Relaxed structures from a DFT study of Ag on Si's site in SiC (P63mc)

They can include metastable forms and reference structures, such as a clean host or a free molecule. Learned potentials proposed many of the starting structures, and made any amorphous part.

The perfect supercell (200 C and 200 Si atoms), relaxed in DD-r2SCAN (15.1% exact exchange):
400
Lattice="15.3472 0 0 -7.6736 13.291 0 0 0 20.0951" pbc="T T T"
Si 0 0 -0.001
Si 3.069 0 -0.001
Si 6.139 0 -0.001
Si 9.208 0 -0.001
Si 12.277 0 -0.001
Si -1.535 2.658 -0.001
Si 1.534 2.658 -0.001
Si 4.604 2.658 -0.001
Si 7.673 2.658 -0.001
Si 10.743 2.658 -0.001
Si -3.07 5.317 -0.001
Si 0 5.317 -0.001
Si 3.069 5.317 -0.001
Si 6.139 5.317 -0.001
Si 9.208 5.317 -0.001
Si -4.604 7.975 -0.001
Si -1.535 7.975 -0.001
Si 1.535 7.975 -0.001
Si 4.604 7.975 -0.001
Si 7.673 7.975 -0.001
Si -6.139 10.633 -0.001
Si -3.07 10.633 -0.001
Si 0 10.633 -0.001
Si 3.069 10.633 -0.001
Si 6.139 10.633 -0.001
C 0 0 1.884
C 3.069 0 1.884
C 6.139 0 1.884
C 9.208 0 1.884
C 12.277 0 1.884
C -1.535 2.658 1.884
C 1.535 2.658 1.884
C 4.604 2.658 1.884
C 7.673 2.658 1.884
C 10.743 2.658 1.884
C -3.07 5.317 1.884
C 0 5.317 1.883
C 3.069 5.317 1.883
C 6.139 5.317 1.883
C 9.208 5.317 1.884
C -4.604 7.975 1.884
C -1.535 7.975 1.884
C 1.535 7.975 1.883
C 4.604 7.975 1.883
C 7.673 7.975 1.884
C -6.139 10.633 1.884
C -3.07 10.633 1.884
C 0 10.633 1.884
C 3.069 10.633 1.884
C 6.139 10.633 1.884
Si 0 1.772 2.512
Si 3.069 1.772 2.512
Si 6.139 1.772 2.512
Si 9.208 1.772 2.512
Si 12.277 1.772 2.512
Si -1.535 4.43 2.512
Si 1.535 4.43 2.512
Si 4.604 4.43 2.512
Si 7.673 4.43 2.512
Si 10.743 4.43 2.512
Si -3.07 7.089 2.512
Si 0 7.089 2.512
Si 3.069 7.089 2.512
Si 6.139 7.089 2.512
Si 9.208 7.089 2.512
Si -4.604 9.747 2.512
Si -1.535 9.747 2.512
Si 1.534 9.747 2.512
Si 4.604 9.747 2.512
Si 7.673 9.747 2.512
Si -6.139 12.405 2.512
Si -3.07 12.405 2.512
Si 0 12.405 2.512
Si 3.069 12.405 2.512
Si 6.139 12.405 2.512
C 0 1.772 4.402
C 3.069 1.772 4.402
C 6.139 1.772 4.402
C 9.208 1.772 4.402
C 12.277 1.772 4.402
C -1.535 4.43 4.402
C 1.534 4.43 4.402
C 4.604 4.43 4.402
C 7.673 4.43 4.402
C 10.743 4.43 4.402
C -3.07 7.089 4.402
C 0 7.089 4.402
C 3.069 7.089 4.402
C 6.139 7.089 4.402
C 9.208 7.089 4.402
C -4.604 9.747 4.402
C -1.535 9.747 4.402
C 1.534 9.747 4.402
C 4.604 9.747 4.402
C 7.673 9.747 4.402
C -6.139 12.405 4.402
C -3.07 12.405 4.402
C 0 12.405 4.402
C 3.069 12.405 4.402
C 6.139 12.405 4.402
Si 0 0 5.023
Si 3.069 0 5.023
Si 6.139 0 5.023
Si 9.208 0 5.023
Si 12.277 0 5.023
Si -1.535 2.658 5.023
Si 1.534 2.658 5.023
Si 4.604 2.658 5.023
Si 7.673 2.658 5.023
Si 10.743 2.658 5.023
Si -3.07 5.317 5.023
Si 0 5.317 5.023
Si 3.069 5.317 5.023
Si 6.139 5.317 5.023
Si 9.208 5.317 5.023
Si -4.604 7.975 5.023
Si -1.535 7.975 5.023
Si 1.534 7.975 5.023
Si 4.604 7.975 5.023
Si 7.673 7.975 5.023
Si -6.139 10.633 5.023
Si -3.07 10.633 5.023
Si 0 10.633 5.023
Si 3.069 10.633 5.023
Si 6.139 10.633 5.023
C 0 0 6.907
C 3.069 0 6.907
C 6.139 0 6.907
C 9.208 0 6.907
C 12.277 0 6.907
C -1.535 2.658 6.907
C 1.534 2.658 6.907
C 4.604 2.658 6.907
C 7.673 2.658 6.907
C 10.743 2.658 6.907
C -3.07 5.317 6.907
C 0 5.317 6.907
C 3.069 5.317 6.907
C 6.138 5.317 6.907
C 9.208 5.317 6.907
C -4.604 7.975 6.907
C -1.535 7.975 6.907
C 1.534 7.975 6.907
C 4.604 7.975 6.907
C 7.673 7.975 6.907
C -6.139 10.633 6.907
C -3.07 10.633 6.907
C 0 10.633 6.907
C 3.069 10.633 6.907
C 6.139 10.633 6.907
Si 1.534 0.886 7.536
Si 4.604 0.886 7.536
Si 7.673 0.886 7.536
Si 10.743 0.886 7.536
Si 13.812 0.886 7.536
Si 0 3.544 7.536
Si 3.069 3.544 7.536
Si 6.138 3.544 7.536
Si 9.208 3.544 7.536
Si 12.277 3.544 7.536
Si -1.535 6.203 7.536
Si 1.534 6.203 7.536
Si 4.604 6.203 7.536
Si 7.673 6.203 7.536
Si 10.743 6.203 7.536
Si -3.07 8.861 7.536
Si 0 8.861 7.536
Si 3.069 8.861 7.536
Si 6.139 8.861 7.536
Si 9.208 8.861 7.536
Si -4.604 11.519 7.536
Si -1.535 11.519 7.536
Si 1.534 11.519 7.536
Si 4.604 11.519 7.536
Si 7.673 11.519 7.536
C 1.534 0.886 9.426
C 4.604 0.886 9.426
C 7.673 0.886 9.426
C 10.743 0.886 9.426
C 13.812 0.886 9.426
C 0 3.544 9.426
C 3.069 3.544 9.426
C 6.139 3.544 9.426
C 9.208 3.544 9.426
C 12.277 3.544 9.426
C -1.535 6.203 9.426
C 1.534 6.203 9.426
C 4.604 6.203 9.426
C 7.673 6.203 9.426
C 10.743 6.203 9.426
C -3.07 8.861 9.426
C 0 8.861 9.426
C 3.069 8.861 9.426
C 6.138 8.861 9.426
C 9.208 8.861 9.426
C -4.604 11.519 9.426
C -1.535 11.519 9.426
C 1.534 11.519 9.426
C 4.604 11.519 9.426
C 7.673 11.519 9.426
Si 0 0 10.047
Si 3.069 0 10.047
Si 6.139 0 10.047
Si 9.208 0 10.047
Si 12.277 0 10.047
Si -1.535 2.658 10.047
Si 1.534 2.658 10.047
Si 4.604 2.658 10.047
Si 7.673 2.658 10.047
Si 10.743 2.658 10.047
Si -3.07 5.317 10.047
Si 0 5.317 10.047
Si 3.069 5.317 10.047
Si 6.139 5.317 10.047
Si 9.208 5.317 10.047
Si -4.604 7.975 10.047
Si -1.535 7.975 10.047
Si 1.534 7.975 10.047
Si 4.604 7.975 10.047
Si 7.673 7.975 10.047
Si -6.139 10.633 10.047
Si -3.07 10.633 10.047
Si 0 10.633 10.047
Si 3.069 10.633 10.047
Si 6.139 10.633 10.047
C 0 0 11.931
C 3.069 0 11.931
C 6.139 0 11.931
C 9.208 0 11.931
C 12.277 0 11.931
C -1.535 2.658 11.931
C 1.535 2.658 11.931
C 4.604 2.658 11.931
C 7.673 2.658 11.931
C 10.743 2.658 11.931
C -3.07 5.317 11.931
C 0 5.317 11.931
C 3.069 5.317 11.931
C 6.139 5.317 11.931
C 9.208 5.317 11.931
C -4.604 7.975 11.931
C -1.535 7.975 11.931
C 1.534 7.975 11.931
C 4.604 7.975 11.931
C 7.673 7.975 11.931
C -6.139 10.633 11.931
C -3.07 10.633 11.931
C 0 10.633 11.931
C 3.069 10.633 11.931
C 6.139 10.633 11.931
Si 0 1.772 12.56
Si 3.069 1.772 12.56
Si 6.139 1.772 12.56
Si 9.208 1.772 12.559
Si 12.277 1.772 12.559
Si -1.535 4.431 12.559
Si 1.534 4.431 12.559
Si 4.604 4.431 12.56
Si 7.673 4.431 12.559
Si 10.743 4.431 12.559
Si -3.07 7.089 12.56
Si 0 7.089 12.56
Si 3.069 7.089 12.559
Si 6.139 7.089 12.56
Si 9.208 7.089 12.559
Si -4.604 9.747 12.56
Si -1.535 9.747 12.56
Si 1.534 9.747 12.56
Si 4.604 9.747 12.56
Si 7.673 9.747 12.56
Si -6.139 12.405 12.56
Si -3.07 12.405 12.56
Si 0 12.405 12.56
Si 3.069 12.405 12.56
Si 6.139 12.405 12.56
C 0 1.772 14.45
C 3.069 1.772 14.45
C 6.139 1.772 14.45
C 9.208 1.772 14.45
C 12.277 1.772 14.45
C -1.535 4.431 14.45
C 1.534 4.431 14.45
C 4.604 4.43 14.45
C 7.673 4.43 14.45
C 10.743 4.43 14.45
C -3.07 7.089 14.45
C 0 7.089 14.45
C 3.069 7.089 14.45
C 6.139 7.089 14.45
C 9.208 7.089 14.45
C -4.604 9.747 14.45
C -1.535 9.747 14.45
C 1.535 9.747 14.45
C 4.604 9.747 14.45
C 7.673 9.747 14.45
C -6.139 12.405 14.45
C -3.07 12.405 14.45
C 0 12.405 14.45
C 3.069 12.405 14.45
C 6.139 12.405 14.45
Si 0 0 15.071
Si 3.069 0 15.071
Si 6.139 0 15.071
Si 9.208 0 15.071
Si 12.277 0 15.071
Si -1.535 2.658 15.071
Si 1.535 2.658 15.071
Si 4.604 2.658 15.071
Si 7.673 2.658 15.071
Si 10.743 2.658 15.071
Si -3.07 5.317 15.071
Si 0 5.317 15.071
Si 3.069 5.317 15.071
Si 6.139 5.317 15.071
Si 9.208 5.317 15.071
Si -4.604 7.975 15.071
Si -1.535 7.975 15.071
Si 1.534 7.975 15.071
Si 4.604 7.975 15.071
Si 7.673 7.975 15.071
Si -6.139 10.633 15.071
Si -3.07 10.633 15.071
Si 0 10.633 15.071
Si 3.069 10.633 15.071
Si 6.139 10.633 15.071
C 0 0 16.955
C 3.069 0 16.955
C 6.139 0 16.955
C 9.208 0 16.955
C 12.277 0 16.955
C -1.535 2.658 16.955
C 1.535 2.658 16.955
C 4.604 2.658 16.955
C 7.673 2.658 16.955
C 10.743 2.658 16.955
C -3.07 5.317 16.955
C 0 5.317 16.955
C 3.069 5.317 16.955
C 6.139 5.317 16.955
C 9.208 5.317 16.955
C -4.604 7.975 16.955
C -1.535 7.975 16.955
C 1.535 7.975 16.955
C 4.604 7.975 16.955
C 7.673 7.975 16.955
C -6.139 10.633 16.955
C -3.07 10.633 16.955
C 0 10.633 16.955
C 3.069 10.633 16.955
C 6.139 10.633 16.955
Si 1.534 0.886 17.583
Si 4.604 0.886 17.583
Si 7.673 0.886 17.583
Si 10.743 0.886 17.583
Si 13.812 0.886 17.583
Si 0 3.544 17.583
Si 3.069 3.544 17.583
Si 6.139 3.544 17.583
Si 9.208 3.544 17.583
Si 12.277 3.544 17.583
Si -1.535 6.203 17.583
Si 1.534 6.203 17.583
Si 4.604 6.203 17.583
Si 7.673 6.203 17.583
Si 10.743 6.203 17.583
Si -3.07 8.861 17.583
Si 0 8.861 17.583
Si 3.069 8.861 17.583
Si 6.139 8.861 17.583
Si 9.208 8.861 17.583
Si -4.604 11.519 17.583
Si -1.535 11.519 17.583
Si 1.534 11.519 17.583
Si 4.604 11.519 17.583
Si 7.673 11.519 17.583
C 1.534 0.886 19.474
C 4.604 0.886 19.474
C 7.673 0.886 19.474
C 10.743 0.886 19.473
C 13.812 0.886 19.474
C 0 3.544 19.473
C 3.069 3.544 19.473
C 6.139 3.544 19.474
C 9.208 3.544 19.473
C 12.277 3.544 19.473
C -1.535 6.203 19.473
C 1.535 6.203 19.473
C 4.604 6.203 19.473
C 7.673 6.203 19.474
C 10.743 6.203 19.474
C -3.07 8.861 19.474
C 0 8.861 19.473
C 3.069 8.861 19.473
C 6.139 8.861 19.474
C 9.208 8.861 19.474
C -4.604 11.519 19.474
C -1.535 11.519 19.474
C 1.535 11.519 19.474
C 4.604 11.519 19.474
C 7.673 11.519 19.474

A periodic cell (1 Ag, 200 C and 199 Si atoms, charge +1, net moment 2 μB), relaxed in DD-r2SCAN (15.1% exact exchange):
400
Lattice="15.3472 0 0 -7.6736 13.291 0 0 0 20.0951" pbc="T T T"
Si 7.673 7.975 -0.002
C 1.537 2.656 1.878
C 4.609 2.659 1.875
C 7.673 2.658 1.88
C 10.737 2.659 1.875
C 13.809 2.656 1.878
C 0 5.315 1.879
C 3.072 5.317 1.88
C 6.139 5.316 1.883
C 9.207 5.316 1.883
C 12.274 5.317 1.88
C -4.605 7.974 1.883
C -1.538 7.975 1.879
C 1.537 7.975 1.879
C 4.605 7.974 1.883
C 7.673 7.975 1.884
C -6.139 10.632 1.883
C -3.07 10.631 1.881
C 0 10.631 1.881
C 3.069 10.631 1.881
C 6.139 10.632 1.883
C -7.674 13.289 1.88
C -4.603 13.285 1.875
C -1.534 13.289 1.88
C 1.534 13.289 1.88
C 4.602 13.285 1.875
Si 0 1.769 2.498
Si 3.08 1.766 2.489
Si 6.141 1.77 2.505
Si 9.205 1.77 2.505
Si 12.267 1.766 2.489
Si -1.54 4.43 2.495
Si 1.54 4.43 2.495
Si 4.607 4.429 2.506
Si 7.673 4.429 2.509
Si 10.74 4.429 2.506
Si -3.072 7.088 2.507
Si 0 7.093 2.491
Si 3.071 7.088 2.507
Si 6.14 7.088 2.51
Si 9.207 7.088 2.51
Si -4.605 9.746 2.509
Si -1.535 9.747 2.506
Si 1.534 9.747 2.506
Si 4.604 9.746 2.509
Si 7.673 9.746 2.51
Si -6.139 12.404 2.507
Si -3.068 12.402 2.505
Si 0 12.403 2.507
Si 3.067 12.402 2.505
Si 6.138 12.404 2.507
C 0 1.772 4.395
C 3.092 1.759 4.372
C 6.143 1.769 4.396
C 9.203 1.769 4.396
C 12.255 1.759 4.372
C -1.541 4.429 4.391
C 1.541 4.429 4.391
C 4.605 4.429 4.401
C 7.673 4.429 4.401
C 10.741 4.429 4.401
C -3.071 7.087 4.401
C 0 7.103 4.386
C 3.07 7.087 4.401
C 6.139 7.088 4.402
C 9.207 7.088 4.402
C -4.605 9.746 4.402
C -1.535 9.746 4.399
C 1.534 9.746 4.399
C 4.604 9.746 4.402
C 7.673 9.747 4.402
C -6.139 12.406 4.401
C -3.066 12.4 4.397
C 0 12.401 4.399
C 3.065 12.4 4.397
C 6.138 12.406 4.401
Si 0 -0.001 5.018
Si 1.555 2.647 4.969
Si 13.791 2.647 4.969
Si 4.614 2.655 5.014
Si 7.673 2.657 5.019
Si 10.732 2.655 5.014
Si 0 5.315 4.962
Si 3.075 5.317 5.018
Si 6.141 5.317 5.022
Si 9.205 5.317 5.022
Si 12.271 5.317 5.018
Si -1.54 7.977 5.014
Si 1.539 7.977 5.014
Si 4.607 7.976 5.021
Si 7.673 7.975 5.022
Si 10.74 7.976 5.021
Si -6.14 10.633 5.021
Si -3.07 10.631 5.018
Si 0 10.631 5.02
Si 3.069 10.631 5.018
Si 6.139 10.633 5.021
Si -4.598 13.286 5.011
Si -1.533 13.288 5.019
Si 1.532 13.288 5.019
Si 4.598 13.286 5.011
C 1.755 2.558 6.808
C 13.591 2.558 6.808
C 0 5.526 6.825
C 0 0.003 6.908
C 4.64 2.654 6.902
C 7.673 2.655 6.904
C 10.706 2.654 6.902
C 3.08 5.318 6.908
C 6.143 5.318 6.908
C 9.204 5.318 6.908
C 12.266 5.318 6.908
C -1.538 7.99 6.902
C 1.538 7.99 6.902
C 4.608 7.977 6.908
C 7.673 7.977 6.907
C 10.739 7.977 6.908
C -6.14 10.634 6.907
C -3.066 10.632 6.904
C 0 10.631 6.906
C 3.065 10.632 6.904
C 6.139 10.634 6.907
C -4.585 13.277 6.9
C -1.531 13.287 6.905
C 1.53 13.287 6.905
C 4.584 13.277 6.9
Si 1.547 0.853 7.546
Si 4.617 0.884 7.537
Si 7.673 0.885 7.536
Si 10.73 0.884 7.537
Si 13.799 0.853 7.546
Ag 0 3.523 7.527
Si 6.155 3.548 7.538
Si 9.191 3.548 7.538
Si 3.124 3.551 7.544
Si 12.222 3.551 7.544
Si 4.617 6.208 7.539
Si 7.673 6.207 7.538
Si 10.729 6.208 7.539
Si -3.083 8.865 7.542
Si 0 8.866 7.542
Si 3.082 8.865 7.542
Si 6.142 8.862 7.538
Si 9.204 8.862 7.538
Si -4.603 11.508 7.54
Si -1.533 11.519 7.537
Si 1.532 11.519 7.537
Si 4.603 11.508 7.54
Si 7.673 11.516 7.539
Si -1.577 6.22 7.558
Si 1.577 6.22 7.558
C 1.537 0.889 9.429
C 4.606 0.887 9.426
C 7.673 0.887 9.426
C 10.74 0.887 9.426
C 13.809 0.889 9.429
C 3.078 3.546 9.429
C 6.142 3.547 9.428
C 9.204 3.547 9.428
C 12.268 3.546 9.429
C -1.538 6.207 9.435
C 1.537 6.207 9.435
C 4.606 6.205 9.428
C 7.673 6.205 9.427
C 10.741 6.205 9.428
C -3.072 8.863 9.428
C 0 8.861 9.429
C 3.071 8.863 9.428
C 6.139 8.863 9.427
C 9.207 8.863 9.427
C -4.604 11.519 9.427
C -1.535 11.519 9.426
C 1.534 11.519 9.426
C 4.604 11.519 9.427
C 7.673 11.523 9.427
C 0 3.556 9.677
Si 0 0.001 10.055
Si 6.141 0 10.05
Si 9.206 0 10.05
Si 1.568 2.648 10.08
Si 13.779 2.648 10.08
Si 4.614 2.657 10.053
Si 7.673 2.658 10.052
Si 10.732 2.657 10.053
Si 3.077 5.318 10.058
Si 6.142 5.318 10.052
Si 9.205 5.318 10.052
Si 12.27 5.318 10.058
Si 0 5.354 10.092
Si -1.537 7.984 10.056
Si 1.537 7.984 10.056
Si 4.607 7.977 10.053
Si 7.673 7.977 10.051
Si 10.74 7.977 10.053
Si -6.14 10.634 10.051
Si -3.069 10.635 10.051
Si 0 10.636 10.051
Si 3.068 10.635 10.051
Si 6.139 10.634 10.051
Si -4.598 13.289 10.052
Si 4.597 13.289 10.052
C 0 0.003 11.934
C 3.071 0.001 11.934
C 6.139 0.001 11.932
C 9.207 0.001 11.932
C 12.276 0.001 11.934
C 4.607 2.658 11.935
C 7.673 2.659 11.933
C 10.74 2.658 11.935
C -3.071 5.318 11.936
C 3.07 5.318 11.936
C 6.139 5.318 11.933
C 9.207 5.318 11.933
C -4.605 7.976 11.933
C -1.536 7.979 11.936
C 1.535 7.979 11.936
C 4.604 7.976 11.933
C 7.673 7.976 11.933
C -6.139 10.635 11.933
C -3.07 10.634 11.933
C 0 10.634 11.933
C 3.069 10.634 11.933
C 6.139 10.635 11.933
C 1.545 2.655 11.959
C 13.801 2.655 11.959
C 0 5.335 11.966
Si 0 1.771 12.571
Si 3.08 1.768 12.575
Si 6.141 1.772 12.564
Si 9.205 1.772 12.564
Si 12.266 1.768 12.575
Si -1.539 4.435 12.574
Si 1.538 4.435 12.574
Si 4.607 4.431 12.565
Si 7.673 4.431 12.563
Si 10.74 4.431 12.565
Si -3.071 7.092 12.566
Si 0 7.105 12.58
Si 3.071 7.092 12.566
Si 6.139 7.09 12.563
Si 9.207 7.09 12.563
Si -4.605 9.749 12.563
Si 4.604 9.749 12.563
Si 7.673 9.748 12.563
Si -1.536 9.751 12.564
Si 1.535 9.751 12.564
Si -6.138 12.406 12.564
Si -3.068 12.405 12.563
Si 0 12.406 12.563
Si 3.068 12.405 12.563
Si 6.138 12.406 12.564
C 0 1.773 14.456
C 3.073 1.771 14.459
C 6.139 1.772 14.452
C 9.207 1.772 14.452
C 12.274 1.771 14.459
C -1.536 4.432 14.458
C 1.535 4.432 14.458
C 4.604 4.431 14.452
C 7.673 4.431 14.451
C 10.742 4.431 14.452
C -3.07 7.09 14.453
C 0 7.095 14.462
C 3.069 7.09 14.453
C 6.139 7.09 14.451
C 9.208 7.09 14.451
C -4.605 9.748 14.451
C -1.535 9.749 14.452
C 1.535 9.749 14.452
C 4.604 9.748 14.451
C 7.673 9.748 14.45
C -6.139 12.406 14.451
C -3.069 12.405 14.451
C 0 12.406 14.451
C 3.069 12.405 14.451
C 6.138 12.406 14.451
Si 0 -0.001 15.074
Si 6.139 0 15.072
Si 9.208 0 15.072
Si 1.536 2.658 15.076
Si 4.607 2.659 15.075
Si 7.673 2.659 15.072
Si 10.74 2.659 15.075
Si 13.81 2.658 15.076
Si -3.072 5.318 15.075
Si 0 5.32 15.077
Si 3.071 5.318 15.075
Si 6.139 5.318 15.073
Si 9.207 5.318 15.072
Si -4.606 7.976 15.073
Si -1.537 7.978 15.077
Si 1.536 7.978 15.077
Si 4.605 7.976 15.073
Si 7.673 7.976 15.072
Si -6.139 10.633 15.072
Si -3.07 10.634 15.073
Si 0 10.634 15.073
Si 3.07 10.634 15.073
Si 6.139 10.633 15.072
Si -4.603 13.29 15.075
Si 4.603 13.29 15.075
C 0 -0.001 16.956
C 3.069 -0.001 16.956
C 6.139 0 16.955
C 9.208 0 16.955
C 12.277 -0.001 16.956
C -1.536 2.658 16.957
C 1.535 2.658 16.957
C 4.605 2.659 16.957
C 7.673 2.659 16.955
C 10.741 2.659 16.957
C -3.071 5.317 16.957
C 0 5.317 16.958
C 3.07 5.317 16.957
C 6.139 5.317 16.955
C 9.207 5.317 16.955
C -4.605 7.975 16.955
C -1.536 7.976 16.958
C 1.536 7.976 16.958
C 4.605 7.975 16.955
C 7.673 7.975 16.955
C -6.139 10.633 16.955
C -3.07 10.633 16.955
C 0 10.633 16.955
C 3.069 10.633 16.955
C 6.139 10.633 16.955
Si 1.535 0.885 17.582
Si 4.605 0.886 17.582
Si 7.673 0.886 17.582
Si 10.742 0.886 17.582
Si 13.812 0.885 17.582
Si 0 3.544 17.582
Si 3.07 3.545 17.583
Si 6.14 3.545 17.582
Si 9.207 3.546 17.582
Si 12.276 3.545 17.583
Si -1.536 6.203 17.583
Si 1.535 6.203 17.583
Si 4.605 6.204 17.583
Si 7.673 6.203 17.583
Si 10.741 6.204 17.583
Si -3.071 8.861 17.583
Si 0 8.862 17.583
Si 3.071 8.861 17.583
Si 6.139 8.861 17.583
Si 9.207 8.861 17.583
Si -4.605 11.518 17.582
Si -1.535 11.519 17.583
Si 1.535 11.519 17.583
Si 4.604 11.518 17.582
Si 7.673 11.518 17.583
C 1.535 0.885 19.472
C 4.604 0.885 19.471
C 7.673 0.886 19.472
C 10.742 0.885 19.471
C 13.812 0.885 19.472
C 0 3.543 19.472
C 3.07 3.544 19.472
C 6.14 3.546 19.471
C 9.206 3.546 19.471
C 12.276 3.544 19.472
C -1.536 6.202 19.473
C 1.535 6.202 19.473
C 4.605 6.203 19.473
C 7.673 6.203 19.473
C 10.741 6.203 19.473
C -3.071 8.86 19.473
C 0 8.86 19.473
C 3.07 8.86 19.473
C 6.139 8.86 19.474
C 9.208 8.86 19.474
C -4.605 11.516 19.471
C -1.535 11.518 19.472
C 1.535 11.518 19.472
C 4.604 11.516 19.471
C 7.673 11.518 19.473
Si 6.139 -0.001 20.09
Si 9.207 -0.001 20.09
Si 1.535 2.657 20.087
Si 4.607 2.659 20.087
Si 7.673 2.658 20.09
Si 10.74 2.659 20.087
Si 13.811 2.657 20.087
Si 0 5.316 20.087
Si 3.071 5.317 20.089
Si 6.14 5.317 20.092
Si 9.207 5.317 20.092
Si 12.275 5.317 20.089
Si -4.606 7.975 20.093
Si -1.537 7.975 20.088
Si 1.536 7.975 20.088
Si 4.605 7.975 20.093
Si -6.139 10.632 20.092
Si -3.07 10.632 20.091
Si 0 10.633 20.091
Si 3.069 10.632 20.091
Si 6.139 10.632 20.092
Si -7.674 13.289 20.09
Si -4.604 13.288 20.087
Si 4.603 13.288 20.087
